Relaxed surfaces of YO3Ca2 (I4/mmm)

Miller indices refer to the conventional cell with roughly a = 3.4 Å, c = 14.4 Å. A slab's termination, or an adsorbate's site, needn't be the most stable one. Unless it was free, the lattice is the bulk crystal's, which may come from another functional.

A (001) slab (4 Ca, 6 O and 2 Y atoms), relaxed in r2SCAN+rVV10:
12
Lattice="3.3728 0 0 0 3.3728 0 0 0 27.2766" pbc="T T F"
Ca 0 0 7.477
O 1.686 1.686 7.822
O 0 0 10.028
Y 1.686 1.686 10.047
O 1.686 1.686 12.401
Ca 0 0 12.475
Ca 1.686 1.686 14.801
O 0 0 14.876
Y 0 0 17.229
O 1.686 1.686 17.249
O 0 0 19.455
Ca 1.686 1.686 19.799

A (001) slab with Ca2O2 beyond the crystal's formula (4 Ca, 5 O and 1 Y atoms), relaxed in r2SCAN+rVV10:
10
Lattice="3.3728 0 0 0 3.3728 0 0 0 24.9128" pbc="T T F"
Ca 1.686 1.686 7.557
O 0 0 7.743
Ca 0 0 10
O 1.686 1.686 10.132
O 0 0 12.456
Y 1.686 1.686 12.456
O 1.686 1.686 14.781
Ca 0 0 14.913
O 0 0 17.17
Ca 1.686 1.686 17.356

A (001) slab with Ca2YO beyond the crystal's formula (8 Ca, 10 O and 4 Y atoms), relaxed in r2SCAN+rVV10:
22
Lattice="3.3728 0 0 0 6.7456 0 0 0 27.2766" pbc="T T F"
Ca 0 3.455 7.442
Ca 0 6.662 7.442
O 1.686 5.059 7.77
Y 1.686 1.685 10.022
Y 1.686 5.058 10.04
O 0 3.411 10.069
O 0 6.706 10.067
O 1.686 1.687 12.405
O 1.686 5.058 12.41
Ca 0 0.006 12.46
Ca 0 3.367 12.463
Ca 1.686 1.681 14.816
Ca 1.686 5.065 14.813
O 0 3.374 14.866
O 0 6.745 14.871
O 1.686 1.726 17.21
Y 0 3.374 17.237
O 1.686 5.021 17.208
Y 0 0.001 17.255
O 0 3.373 19.507
Ca 1.686 1.77 19.834
Ca 1.686 4.977 19.835

A (001) slab with Ca4O2 beyond the crystal's formula (8 Ca, 8 O and 2 Y atoms), relaxed in r2SCAN+rVV10:
18
Lattice="3.3728 0 0 0 6.7456 0 0 0 24.9128" pbc="T T F"
Ca 1.686 1.591 7.52
Ca 1.686 5.155 7.52
O 0 0 7.713
Ca 0 0 10.032
Ca 0 3.373 10.034
O 1.686 1.672 10.115
O 1.686 5.074 10.115
O 0 3.373 12.446
O 0 0 12.467
Y 1.686 1.686 12.456
Y 1.686 5.059 12.456
O 1.686 1.701 14.798
O 1.686 5.045 14.798
Ca 0 0 14.879
Ca 0 3.373 14.881
O 0 3.373 17.2
Ca 1.686 1.782 17.393
Ca 1.686 4.964 17.393
